Relaxed surfaces of Be4Al4C5 (P-3m1)

Miller indices refer to the conventional cell with roughly a = 3.2 Å, c = 13.3 Å. A slab's termination, or an adsorbate's site, needn't be the most stable one. Unless it was free, the lattice is the bulk crystal's, which may come from another functional.

A (0001) slab (4 Al, 4 Be and 5 C atoms), relaxed in r2SCAN:
13
Lattice="3.2454 0 0 -1.6227 2.8106 0 0 0 25.3808" pbc="T T F"
Al 1.623 0.937 7.033
C 0 1.874 7.295
Al 0 1.874 9.228
C 1.623 0.937 10.225
Be 0 0 10.863
Be 1.623 0.937 12.062
C 0 0 12.69
Be 0 1.874 13.319
Be 0 0 14.518
C 0 1.874 15.156
Al 1.623 0.937 16.153
C 1.623 0.937 18.085
Al 0 1.874 18.348
